Relaxed crystal structures

YAs (F-43m), relaxed in r2SCAN+rVV10:
{"group": "F-43m", "cell": {"a": 6.432}, "sites": [["Y", "4a", 0, 0, 0], ["As", "4c", 0.25, 0.25, 0.25]]}
